Relaxed structures: I4/mmm ZrH2(101) on R-3c InF3(0001)

9 cells of ZrH2(101) on 4 of InF3(0001), with [010] along [1-210]; the film is strained by +3.7% and −3.4% in the plane and +0.2% along its normal. The learned potential PET-MAD placed the film on the substrate, for up to three pairs of terminations. DFT then relaxed up to 6 Å on each side of the interface, with the rest of the substrate held and the rest of the film rigid, and the same atoms of each slab alone.

The interface (96 F, 72 H, 32 In and 36 Zr atoms), relaxed in r2SCAN+rVV10:
236
Lattice="-10.1654 0 0 5.0827 -8.8035 0 0 0 43.2" pbc="T T F"
F -5.033 -4.46 7.125
F -7.574 -0.059 7.125
F 2.999 -7.715 7.226
F 2.287 -5.226 7.231
F 0.457 -3.313 7.226
F -0.255 -0.824 7.231
F -0.25 -7.017 7.364
F -4.335 -6.944 7.384
F -2.792 -2.615 7.364
F -6.876 -2.542 7.384
F -1.809 -5.168 7.54
F -4.351 -0.766 7.54
In -6.12 -6.057 7.976
In -8.661 -1.655 7.976
In -2.359 -7.075 8.131
In 0.297 -5.178 8.074
In -4.901 -2.673 8.131
In -2.245 -0.776 8.074
F -6.063 -4.487 9.477
F -8.604 -0.086 9.477
F 4.204 -7.336 9.636
F 1.635 -5.784 9.624
F 1.663 -2.934 9.636
F -0.906 -1.382 9.624
F -1.033 -7.408 9.742
F -3.327 -5.939 9.665
F -3.574 -3.006 9.742
F -5.868 -1.537 9.665
F -0.732 -4.428 9.77
F -3.274 -0.027 9.77
In -2.52 -4.416 10.849
In -5.061 -0.015 10.849
In 5.068 -8.783 10.894
In 2.527 -4.381 10.894
F -1.673 -8.768 12.096
F 3.409 -8.768 12.096
F -4.215 -7.372 12.096
F 0.868 -7.372 12.096
F -1.736 -5.869 12.096
F 3.347 -5.869 12.096
F -4.215 -4.366 12.096
F 0.868 -4.366 12.096
F -6.756 -2.97 12.096
F -1.673 -2.97 12.096
F -4.277 -1.467 12.096
F 0.805 -1.467 12.096
In -2.541 -7.336 13.331
In 2.541 -7.336 13.331
In -5.083 -2.935 13.331
In 0 -2.935 13.331
F -0.868 -7.3 14.566
F 4.215 -7.3 14.566
F -3.409 -5.905 14.566
F 1.673 -5.905 14.566
F -5.888 -4.402 14.566
F -0.806 -4.402 14.566
F -3.409 -2.898 14.566
F 1.673 -2.898 14.566
F -5.951 -1.503 14.566
F -0.868 -1.503 14.566
F -8.43 0 14.566
F -3.347 0 14.566
In -5.083 -5.869 15.801
In 0 -5.869 15.801
In -7.624 -1.467 15.801
In -2.541 -1.467 15.801
F -4.277 -7.336 17.037
F 0.805 -7.336 17.037
F -6.756 -5.833 17.037
F -1.673 -5.833 17.037
F -4.215 -4.438 17.037
F 0.868 -4.438 17.037
F -6.819 -2.935 17.037
F -1.736 -2.935 17.037
F -9.297 -1.431 17.037
F -4.215 -1.431 17.037
F -6.756 -0.036 17.037
F -1.673 -0.036 17.037
In -2.541 -4.402 18.272
In 2.541 -4.402 18.272
In -5.083 0 18.272
In 0 0 18.272
F -3.409 -8.768 19.507
F 1.673 -8.768 19.507
F -0.868 -7.372 19.507
F 4.215 -7.372 19.507
F -3.347 -5.869 19.507
F 1.736 -5.869 19.507
F -5.951 -4.366 19.507
F -0.868 -4.366 19.507
F -3.409 -2.97 19.507
F 1.673 -2.97 19.507
F -5.888 -1.467 19.507
F -0.806 -1.467 19.507
In 2.497 -7.343 20.694
In -0.009 -2.932 20.67
In -2.509 -7.333 20.777
In -5.045 -2.932 20.804
F -1.92 -2.794 21.512
F -4.426 -7.571 21.558
F -1.286 -5.948 21.799
F 3.429 -8.682 21.973
F 3.214 -5.886 22.023
F 1.079 -4.146 21.973
F -6.776 -2.724 21.985
F 0.969 -7.29 22.237
F -4.507 -4.458 22.196
F -4.12 -1.477 22.196
F -7.076 -0.057 22.188
F 0.337 -1.588 22.376
In -5.259 -6.416 23.012
In 0.227 -5.533 23.218
In -1.925 -1.581 23.153
F -3.219 -6.4 23.414
In -7.913 -1.665 23.374
F -1.196 -3.853 23.591
In -4.946 -0.223 24.049
F 2.474 -8.702 24.375
F -5.418 -7.947 24.469
F -3.368 -2.452 24.499
F 1.756 -5.626 24.636
In -2.961 -4.691 24.576
F 1.029 -2.83 24.636
F -5.328 -5.26 24.727
F -6.487 -2.472 24.749
F -1.058 -6.126 24.756
F -8.034 -0.114 24.782
F -1.038 -1.638 25.146
Zr 3.71 -8.574 26.258
H -3.087 -6.642 26.281
H 3.665 -6.601 26.268
H -1.322 -3.758 26.291
H 0.361 -6.732 26.403
H -4.768 -3.654 26.38
H 2.099 -3.725 26.426
H -3.142 -0.785 26.438
H -9.733 -0.694 26.46
H -6.355 -0.687 26.457
Zr 0.376 -2.709 26.704
Zr -3.028 -8.562 26.938
Zr -1.3 -5.671 26.95
Zr 1.981 -5.677 26.871
Zr -4.799 -5.643 26.928
Zr -6.425 -2.658 26.932
Zr -3.096 -2.729 26.911
Zr 0.357 -8.575 27.145
H -4.831 -7.652 27.484
H 2.182 -7.679 27.529
H -8.14 -1.752 27.542
H -1.324 -1.721 27.525
H -6.465 -4.679 27.574
H 0.362 -4.658 27.557
H -1.344 -7.603 27.657
H -3.041 -4.714 27.663
H -4.715 -1.774 27.67
H 3.815 -8.723 28.941
H 0.408 -2.831 28.899
H -2.983 -8.7 29.019
H -4.687 -5.774 28.99
H -1.289 -5.763 29.021
H 2.109 -5.78 28.977
H -6.37 -2.833 29.024
H -2.965 -2.843 28.978
H 0.429 -8.706 29.136
Zr -1.254 -1.866 29.627
Zr -4.693 -7.759 29.65
Zr 2.182 -7.759 29.676
Zr -6.371 -4.813 29.686
Zr -2.976 -4.814 29.712
Zr 0.417 -4.794 29.674
Zr -8.086 -1.876 29.677
Zr -4.651 -1.897 29.724
Zr -1.291 -7.732 29.761
H -2.999 -6.792 30.398
H 0.464 -6.793 30.398
H 3.833 -6.782 30.38
H -4.663 -3.873 30.398
H 2.112 -3.856 30.38
H -1.264 -3.849 30.378
H -6.359 -0.939 30.401
H -2.93 -0.94 30.384
H 0.416 -0.924 30.374
H -4.576 -7.956 31.784
H -1.188 -7.956 31.784
H 2.201 -7.956 31.784
H -6.27 -5.021 31.784
H -2.882 -5.021 31.784
H 0.506 -5.021 31.784
H -7.965 -2.087 31.784
H -4.576 -2.087 31.784
H -1.188 -2.087 31.784
Zr -2.881 -6.995 32.462
Zr 0.508 -6.995 32.462
Zr 3.896 -6.995 32.462
Zr -4.575 -4.061 32.462
Zr -1.186 -4.061 32.462
Zr 2.202 -4.061 32.462
Zr -6.269 -1.126 32.462
Zr -2.881 -1.126 32.462
Zr 0.508 -1.126 32.462
H -4.574 -6.044 33.23
H -1.186 -6.044 33.23
H 2.203 -6.044 33.23
H -6.268 -3.11 33.23
H -2.88 -3.11 33.23
H 0.508 -3.11 33.23
H -7.963 -0.175 33.23
H -4.574 -0.175 33.23
H -1.186 -0.175 33.23
H -2.884 -7.152 34.607
H 0.505 -7.152 34.607
H 3.893 -7.152 34.607
H -4.578 -4.217 34.607
H -1.189 -4.217 34.607
H 2.199 -4.217 34.607
H -6.272 -1.283 34.607
H -2.884 -1.283 34.607
H 0.505 -1.283 34.607
Zr -4.576 -6.19 35.274
Zr -1.188 -6.19 35.274
Zr 2.201 -6.19 35.274
Zr -6.27 -3.256 35.274
Zr -2.882 -3.256 35.274
Zr 0.506 -3.256 35.274
Zr -7.965 -0.321 35.274
Zr -4.576 -0.321 35.274
Zr -1.188 -0.321 35.274
H -4.575 -8.152 36.113
H -1.187 -8.152 36.113
H 2.201 -8.152 36.113
H -6.27 -5.218 36.113
H -2.881 -5.218 36.113
H 0.507 -5.218 36.113
H -7.964 -2.283 36.113
H -4.575 -2.283 36.113
H -1.187 -2.283 36.113

The strained slab of I4/mmm ZrH2(101) alone (72 H and 36 Zr atoms), relaxed in r2SCAN+rVV10:
108
Lattice="-10.1654 0 0 5.0827 -8.8035 0 0 0 24" pbc="T T F"
H -6.47 -6.269 6.982
H -3.081 -6.269 6.982
H 0.307 -6.269 6.982
H -8.164 -3.335 6.982
H -4.775 -3.335 6.982
H -1.387 -3.335 6.982
H -9.858 -0.4 6.982
H -6.47 -0.4 6.982
H -3.081 -0.4 6.982
Zr -3.081 -8.222 7.825
Zr 0.307 -8.222 7.825
Zr 3.696 -8.222 7.825
Zr -4.775 -5.288 7.825
Zr -1.387 -5.288 7.825
Zr 2.002 -5.288 7.825
Zr -6.469 -2.353 7.825
Zr -3.081 -2.353 7.825
Zr 0.308 -2.353 7.826
H -4.77 -7.277 8.48
H -1.382 -7.277 8.479
H 2.007 -7.277 8.479
H -6.465 -4.342 8.479
H -3.076 -4.342 8.48
H 0.312 -4.342 8.48
H -8.159 -1.408 8.48
H -4.77 -1.408 8.479
H -1.382 -1.408 8.48
H -3.047 -8.441 9.853
H 0.342 -8.441 9.853
H 3.73 -8.441 9.853
H -4.741 -5.506 9.853
H -1.353 -5.506 9.853
H 2.036 -5.506 9.853
H -6.435 -2.572 9.853
H -3.047 -2.572 9.853
H 0.342 -2.572 9.853
Zr -4.736 -7.504 10.601
Zr -1.348 -7.504 10.601
Zr 2.041 -7.504 10.601
Zr -6.43 -4.57 10.601
Zr -3.042 -4.57 10.601
Zr 0.347 -4.57 10.601
Zr -8.124 -1.635 10.601
Zr -4.736 -1.635 10.601
Zr -1.348 -1.635 10.602
H -3.038 -6.561 11.295
H 0.35 -6.561 11.295
H 3.739 -6.561 11.295
H -4.732 -3.627 11.295
H -1.344 -3.627 11.295
H 2.044 -3.627 11.295
H -6.427 -0.692 11.295
H -3.038 -0.692 11.295
H 0.35 -0.692 11.295
H -4.696 -7.75 12.692
H -1.307 -7.75 12.692
H 2.081 -7.75 12.692
H -6.39 -4.816 12.692
H -3.002 -4.816 12.692
H 0.387 -4.816 12.692
H -8.084 -1.881 12.692
H -4.696 -1.881 12.692
H -1.307 -1.881 12.692
Zr -3 -6.79 13.37
Zr 0.388 -6.79 13.37
Zr 3.777 -6.79 13.37
Zr -4.695 -3.855 13.37
Zr -1.306 -3.855 13.37
Zr 2.082 -3.855 13.37
Zr -6.389 -0.921 13.37
Zr -3 -0.921 13.37
Zr 0.388 -0.921 13.37
H -3 -8.773 14.138
H 0.389 -8.773 14.138
H 3.777 -8.773 14.138
H -4.694 -5.838 14.138
H -1.305 -5.838 14.138
H 2.083 -5.838 14.138
H -6.388 -2.904 14.138
H -3 -2.904 14.138
H 0.389 -2.904 14.138
H -3.003 -6.946 15.515
H 0.385 -6.946 15.515
H 3.774 -6.946 15.515
H -4.698 -4.012 15.515
H -1.309 -4.012 15.515
H 2.079 -4.012 15.515
H -6.392 -1.077 15.515
H -3.003 -1.077 15.515
H 0.385 -1.077 15.515
Zr -4.696 -5.984 16.182
Zr -1.307 -5.984 16.182
Zr 2.081 -5.984 16.182
Zr -6.39 -3.05 16.182
Zr -3.002 -3.05 16.182
Zr 0.387 -3.05 16.182
Zr -8.084 -0.116 16.182
Zr -4.696 -0.116 16.182
Zr -1.307 -0.116 16.182
H -4.695 -7.947 17.021
H -1.307 -7.947 17.021
H 2.082 -7.947 17.021
H -6.389 -5.012 17.021
H -3.001 -5.012 17.021
H 0.388 -5.012 17.021
H -8.084 -2.078 17.021
H -4.695 -2.078 17.021
H -1.307 -2.078 17.021
